Relaxed surfaces of Sb2S (P-3m1)

Miller indices refer to the conventional cell with roughly a = 4.1 Å, c = 17.2 Å. A slab's termination, or an adsorbate's site, needn't be the most stable one. Unless it was free, the lattice is the bulk crystal's, which may come from another functional.

A (0001) slab (3 S and 6 Sb atoms), relaxed in RPBE with the first 4 atoms held:
9
Lattice="4.1347 0 0 -2.0673 3.5807 0 0 0 28.4631" pbc="T T F"
Sb 0 2.387 11.827
S 2.067 1.194 13.175
Sb 0 0 15.58
Sb 0 2.387 17.201
S 0 2.387 6.983
Sb 2.067 1.194 8.302
S 0 0 10.107
Sb 2.067 1.194 22.752
Sb 0 0 24.395

A (0001) slab with C added as an adsorbate (1 C, 9 S and 18 Sb atoms, net moment 1.6 μB), relaxed in RPBE with the first 18 atoms held:
28
Lattice="0 7.1615 0 -6.202 3.5807 0 0 0 28.4631" pbc="T T F"
Sb 0 0 2.818
Sb -2.067 3.581 2.818
Sb -4.135 7.161 2.818
Sb -2.067 1.194 4.461
Sb -4.135 4.774 4.461
Sb 0 4.774 4.461
Sb -4.135 2.387 10.012
Sb 0 2.387 10.012
Sb -2.067 5.968 10.012
Sb 0 0 11.633
Sb -2.067 3.581 11.633
Sb -4.135 7.161 11.633
S -2.067 1.194 14.038
S -4.135 4.774 14.038
S 0 4.774 14.038
Sb -4.135 2.387 15.386
Sb 0 2.387 15.386
Sb -2.067 5.968 15.386
S -2.09 3.603 16.954
S -0.032 7.173 16.957
S -4.056 7.13 17.314
Sb -4.053 4.99 18.945
Sb -2.196 8.204 18.934
Sb -5.963 8.239 19.366
C -2.49 6.233 19.937
S -5.923 5.947 20.436
S -3.957 9.347 20.431
S -1.447 5.642 21.13

A (0001) slab with C added as an adsorbate (1 C, 9 S and 18 Sb atoms), relaxed in RPBE with the first 21 atoms held:
28
Lattice="0 7.1615 0 -6.202 3.5807 0 0 0 28.4631" pbc="T T F"
S -4.135 2.387 5.733
S 0 2.387 5.733
S -2.067 5.968 5.733
Sb -2.067 1.194 7.052
Sb -4.135 4.774 7.052
Sb 0 4.774 7.052
S 0 0 8.857
S -2.067 3.581 8.857
S -4.135 7.161 8.857
Sb -4.135 2.387 10.577
Sb 0 2.387 10.577
Sb -2.067 5.968 10.577
S -2.067 1.194 11.925
S -4.135 4.774 11.925
S 0 4.774 11.925
Sb 0 0 14.33
Sb -2.067 3.581 14.33
Sb -4.135 7.161 14.33
Sb -4.135 2.387 15.951
Sb 0 2.387 15.951
Sb -2.067 5.968 15.951
Sb -3.679 5.061 21.386
Sb -2.261 7.531 21.386
Sb -6.038 8.068 21.976
Sb -2.163 3.627 23.504
Sb -0.262 6.933 23.5
Sb -4.038 6.909 23.565
C -0.801 5.045 24.187

A (0001) slab (9 S and 18 Sb atoms), relaxed in RPBE with the first 18 atoms held:
27
Lattice="0 7.1615 0 -6.202 3.5807 0 0 0 28.4631" pbc="T T F"
Sb 0 0 2.818
Sb -2.067 3.581 2.818
Sb -4.135 7.161 2.818
Sb -2.067 1.194 4.461
Sb -4.135 4.774 4.461
Sb 0 4.774 4.461
Sb -4.135 2.387 10.012
Sb 0 2.387 10.012
Sb -2.067 5.968 10.012
Sb 0 0 11.633
Sb -2.067 3.581 11.633
Sb -4.135 7.161 11.633
S -2.067 1.194 14.038
S -4.135 4.774 14.038
S 0 4.774 14.038
Sb -4.135 2.387 15.386
Sb 0 2.387 15.386
Sb -2.067 5.968 15.386
S -0.198 0.114 17.111
S -2.068 3.353 17.11
S -3.938 7.275 17.111
Sb -2.067 1.193 18.598
Sb -4.136 4.775 19.219
Sb -0.001 4.775 19.218
S -4.387 2.533 20.466
S -2.068 5.681 20.464
S -5.953 6.113 20.465

A (0001) slab with O added as an adsorbate (1 O, 9 S and 18 Sb atoms), relaxed in RPBE with the first 21 atoms held:
28
Lattice="0 7.1615 0 -6.202 3.5807 0 0 0 28.4631" pbc="T T F"
S -4.135 2.387 5.733
S 0 2.387 5.733
S -2.067 5.968 5.733
Sb -2.067 1.194 7.052
Sb -4.135 4.774 7.052
Sb 0 4.774 7.052
S 0 0 8.857
S -2.067 3.581 8.857
S -4.135 7.161 8.857
Sb -4.135 2.387 10.577
Sb 0 2.387 10.577
Sb -2.067 5.968 10.577
S -2.067 1.194 11.925
S -4.135 4.774 11.925
S 0 4.774 11.925
Sb 0 0 14.33
Sb -2.067 3.581 14.33
Sb -4.135 7.161 14.33
Sb -4.135 2.387 15.951
Sb 0 2.387 15.951
Sb -2.067 5.968 15.951
Sb -2.417 1.796 21.501
Sb -0.382 5.319 21.506
Sb -4.427 5.298 22.096
Sb -4.483 7.954 23.245
Sb -0.557 0.446 23.25
Sb -1.719 3.738 23.555
O -3.442 4.739 23.776

A (0001) slab with O added as an adsorbate (1 O, 9 S and 18 Sb atoms), relaxed in RPBE with the first 18 atoms held:
28
Lattice="0 7.1615 0 -6.202 3.5807 0 0 0 28.4631" pbc="T T F"
Sb 0 0 2.818
Sb -2.067 3.581 2.818
Sb -4.135 7.161 2.818
Sb -2.067 1.194 4.461
Sb -4.135 4.774 4.461
Sb 0 4.774 4.461
Sb -4.135 2.387 10.012
Sb 0 2.387 10.012
Sb -2.067 5.968 10.012
Sb 0 0 11.633
Sb -2.067 3.581 11.633
Sb -4.135 7.161 11.633
S -2.067 1.194 14.038
S -4.135 4.774 14.038
S 0 4.774 14.038
Sb -4.135 2.387 15.386
Sb 0 2.387 15.386
Sb -2.067 5.968 15.386
S -0.051 7.117 17.045
S -1.99 3.575 17.066
S -4.166 7.236 17.277
Sb -6.164 8.212 18.865
Sb -2.122 8.224 18.907
Sb -4.149 4.898 19.136
S -6.119 6.055 20.307
S -2.216 6.083 20.33
S -4.114 9.006 20.601
O -4.14 3.469 20.742

A (0001) slab with O added as an adsorbate (1 O, 9 S and 18 Sb atoms), relaxed in RPBE with the first 18 atoms held:
28
Lattice="0 7.1615 0 -6.202 3.5807 0 0 0 28.4631" pbc="T T F"
Sb 0 0 2.818
Sb -2.067 3.581 2.818
Sb -4.135 7.161 2.818
Sb -2.067 1.194 4.461
Sb -4.135 4.774 4.461
Sb 0 4.774 4.461
Sb -4.135 2.387 10.012
Sb 0 2.387 10.012
Sb -2.067 5.968 10.012
Sb 0 0 11.633
Sb -2.067 3.581 11.633
Sb -4.135 7.161 11.633
S -2.067 1.194 14.038
S -4.135 4.774 14.038
S 0 4.774 14.038
Sb -4.135 2.387 15.386
Sb 0 2.387 15.386
Sb -2.067 5.968 15.386
S -0.001 0.041 17.124
S -2.031 3.559 17.124
S -4.174 7.139 17.126
Sb -4.029 4.712 18.911
Sb -0.001 4.897 18.911
Sb -2.178 8.291 18.913
S -0.001 2.386 20.301
S -2.071 5.967 20.278
S -4.136 9.546 20.278
O -6.201 5.968 21.808

A (0001) slab (9 S and 18 Sb atoms), relaxed in RPBE with the first 21 atoms held:
27
Lattice="0 7.1615 0 -6.202 3.5807 0 0 0 28.4631" pbc="T T F"
S -4.135 2.387 5.733
S 0 2.387 5.733
S -2.067 5.968 5.733
Sb -2.067 1.194 7.052
Sb -4.135 4.774 7.052
Sb 0 4.774 7.052
S 0 0 8.857
S -2.067 3.581 8.857
S -4.135 7.161 8.857
Sb -4.135 2.387 10.577
Sb 0 2.387 10.577
Sb -2.067 5.968 10.577
S -2.067 1.194 11.925
S -4.135 4.774 11.925
S 0 4.774 11.925
Sb 0 0 14.33
Sb -2.067 3.581 14.33
Sb -4.135 7.161 14.33
Sb -4.135 2.387 15.951
Sb 0 2.387 15.951
Sb -2.067 5.968 15.951
Sb -3.185 8.142 21.749
Sb -5.254 4.56 21.752
Sb -1.119 4.561 21.752
Sb -3.186 3.367 23.394
Sb -5.253 6.949 23.393
Sb -1.121 6.95 23.394
